Relaxed structures: I4/mmm In(110) on P63/mmc AuSn(10-11)

8 cells of In(110) on 3 of AuSn(10-11), with [001] along [1-10-1]; the film is strained by +1.3% and −2.2% in the plane and +1.4% along its normal. The learned potential PET-MAD placed the film on the substrate, for up to three pairs of terminations. DFT then relaxed up to 6 Å on each side of the interface, with the rest of the substrate held and the rest of the film rigid, and the same atoms of each slab alone.

The interface (Au24In40Sn24), relaxed in r2SCAN+rVV10:
88
Lattice="-6.5014 -6.7296 0 6.5014 -6.7296 0 0 0 35.84" pbc="T T F"
Sn -4.331 -5.435 6.899
Sn 0.004 -5.435 6.899
Sn 4.338 -5.435 6.899
Au 0.009 -10.283 7.206
Au -2.158 -3.554 7.206
Au 2.176 -3.554 7.206
Sn -2.158 -8.651 7.277
Sn 2.177 -8.651 7.277
Sn 0.009 -1.921 7.277
Au 0.001 -12.888 8.623
Au -2.167 -6.159 8.623
Au 2.168 -6.159 8.623
Sn 0.002 -10.399 10.004
Sn -2.165 -3.669 10.004
Sn 2.17 -3.669 10.004
Au -2.166 -8.562 10.187
Au 2.168 -8.562 10.187
Au 0.001 -1.832 10.187
Sn -4.332 -6.694 10.398
Sn 0.002 -6.694 10.398
Sn 4.337 -6.694 10.398
Au -2.167 -10.917 11.772
Au 2.167 -10.917 11.772
Au 0 -4.187 11.772
Sn 2.189 -8.386 13.049
Sn -2.17 -8.395 13.092
Sn -0.013 -1.638 13.057
Au 0.003 -6.526 13.303
Au 4.321 -6.511 13.324
Au -4.328 -6.503 13.358
Sn 2.156 -4.655 13.549
Sn 0.01 -11.397 13.558
Sn -2.166 -4.694 13.608
Au -4.381 -8.874 14.857
Au 0.056 -8.868 14.86
Au 4.345 -8.903 14.854
Sn 0.025 -6.371 16.186
Sn 4.305 -6.344 16.159
Sn -4.352 -6.442 16.297
Au 0.069 -11.272 16.386
Au 2.104 -4.547 16.403
Sn -2.173 -9.505 16.537
Au -2.193 -4.53 16.475
Sn 2.192 -9.253 16.711
Sn -0.015 -2.538 16.689
Au -2.091 -7.105 17.878
Au 6.36 -6.82 18.104
Au 2.272 -6.76 18.233
In 0.927 -4.3 19.148
In 1.073 -11.043 19.155
In 4.254 -8.466 19.267
In 4.439 -5.112 19.432
In -2.238 -4.804 19.389
In 0.091 -7.985 19.466
In -3.007 -8.997 19.661
In 0.877 -1.041 20.462
In 2.125 -6.292 21.343
In -4.058 -5.629 21.805
In -0.813 -9.963 21.877
In 2.349 -9.252 21.913
In -0.972 -3.244 21.882
In -1.016 -6.631 22.103
In 5.271 -6.513 22.236
In 2.27 -3.318 22.315
In 0.639 -11.732 24.468
In -2.612 -8.367 24.468
In 0.639 -8.367 24.468
In 3.889 -8.367 24.468
In -2.612 -5.002 24.468
In 0.639 -5.002 24.468
In 3.889 -5.002 24.468
In 0.639 -1.637 24.468
In -0.987 -10.058 26.809
In 2.264 -10.058 26.809
In -4.237 -6.693 26.809
In -0.987 -6.693 26.809
In 2.264 -6.693 26.809
In 5.515 -6.693 26.809
In -0.987 -3.328 26.809
In 2.264 -3.328 26.809
In 0.639 -11.736 29.169
In -2.612 -8.371 29.169
In 0.639 -8.371 29.169
In 3.89 -8.371 29.169
In -2.612 -5.007 29.169
In 0.639 -5.007 29.169
In 3.89 -5.007 29.169
In 0.639 -1.642 29.169

The strained slab of I4/mmm In(110) alone (In40), relaxed in r2SCAN+rVV10:
40
Lattice="-6.5014 -6.7296 0 6.5014 -6.7296 0 0 0 23.04" pbc="T T F"
In 0.678 -11.657 6.753
In -2.573 -8.292 6.753
In 0.678 -8.292 6.753
In 3.929 -8.292 6.753
In -2.573 -4.927 6.753
In 0.678 -4.927 6.753
In 3.929 -4.927 6.753
In 0.678 -1.562 6.753
In -0.947 -9.975 9.157
In 2.303 -9.975 9.157
In -4.198 -6.611 9.157
In -0.947 -6.611 9.157
In 2.303 -6.611 9.157
In 5.554 -6.611 9.157
In -0.947 -3.246 9.157
In 2.303 -3.246 9.157
In 0.679 -11.656 11.521
In -2.571 -8.292 11.521
In 0.68 -8.292 11.521
In 3.93 -8.292 11.521
In -2.571 -4.927 11.521
In 0.679 -4.927 11.521
In 3.93 -4.927 11.521
In 0.679 -1.562 11.521
In -0.946 -9.983 13.862
In 2.305 -9.983 13.862
In -4.197 -6.618 13.862
In -0.946 -6.618 13.862
In 2.305 -6.618 13.862
In 5.556 -6.618 13.862
In -0.946 -3.253 13.862
In 2.305 -3.253 13.862
In 0.68 -11.661 16.222
In -2.571 -8.296 16.222
In 0.68 -8.296 16.222
In 3.931 -8.296 16.222
In -2.571 -4.931 16.222
In 0.68 -4.931 16.222
In 3.931 -4.931 16.222
In 0.68 -1.567 16.222

The interface (Au24In40Sn24), relaxed in r2SCAN+rVV10:
88
Lattice="-6.5014 -6.7296 0 6.5014 -6.7296 0 0 0 35.84" pbc="T T F"
Au -4.337 -8.034 6.772
Au -0.002 -8.034 6.772
Au 4.332 -8.034 6.772
Sn -4.335 -5.537 7.566
Sn 0 -5.537 7.566
Sn 4.334 -5.537 7.566
Au 0 -10.588 7.881
Au -2.167 -3.858 7.881
Au 2.168 -3.858 7.881
Sn -2.168 -8.804 8.216
Sn 2.166 -8.804 8.216
Sn -0.001 -2.074 8.216
Au -0.004 -12.919 9.469
Au -2.171 -6.189 9.469
Au 2.163 -6.189 9.469
Sn 0.001 -10.412 10.797
Sn -2.166 -3.682 10.797
Sn 2.168 -3.682 10.797
Au -2.167 -8.571 11.014
Au 2.167 -8.571 11.014
Au 0 -1.841 11.014
Sn -4.335 -6.712 11.247
Sn -0.001 -6.712 11.247
Sn 4.333 -6.712 11.247
Au -2.167 -10.917 12.57
Au 2.167 -10.917 12.57
Au 0 -4.187 12.57
Sn -2.172 -8.389 13.883
Sn 2.174 -8.38 13.887
Sn 0.011 -1.657 13.877
Au -4.332 -6.514 14.13
Au -0.002 -6.528 14.118
Au 4.343 -6.513 14.129
Sn -0.002 -11.375 14.421
Sn -2.154 -4.629 14.377
Sn 2.161 -4.63 14.387
Au -0.021 -8.873 15.703
Au -4.341 -8.849 15.716
Au 4.38 -8.849 15.702
Sn -0.035 -6.362 17.001
Sn -4.315 -6.308 17.02
Sn 4.372 -6.34 17.028
Au 2.158 -4.683 17.213
Au -2.14 -4.617 17.204
Au 0.008 -11.353 17.288
Sn 2.186 -9.383 17.372
Sn -2.192 -9.412 17.452
Sn 0.028 -2.664 17.5
In 2.007 -7.226 19.432
In 5.244 -7.601 19.743
In -1.292 -7.528 19.688
In -4.543 -7.571 19.757
In -1.197 -10.994 19.919
In 1.912 -11.032 19.86
In -1.405 -4.214 19.898
In 2.008 -4.005 19.903
In 0.382 -9.159 22.03
In 0.367 -5.904 22.034
In 3.538 -9.203 22.059
In -2.893 -5.937 22.146
In 3.578 -5.927 22.083
In 0.337 -12.683 22.176
In -2.841 -9.24 22.153
In 0.306 -2.554 22.169
In -1.277 -10.913 24.473
In 1.974 -10.913 24.473
In -4.527 -7.549 24.473
In -1.277 -7.549 24.473
In 1.974 -7.549 24.473
In 5.225 -7.549 24.473
In -1.277 -4.184 24.473
In 1.974 -4.184 24.473
In 0.349 -12.604 26.815
In -2.902 -9.239 26.815
In 0.349 -9.239 26.815
In 3.599 -9.239 26.815
In -2.902 -5.875 26.815
In 0.349 -5.875 26.815
In 3.599 -5.875 26.815
In 0.349 -2.51 26.815
In -1.276 -10.918 29.174
In 1.974 -10.918 29.174
In -4.527 -7.553 29.174
In -1.276 -7.553 29.174
In 1.974 -7.553 29.174
In 5.225 -7.553 29.174
In -1.276 -4.188 29.174
In 1.974 -4.188 29.174
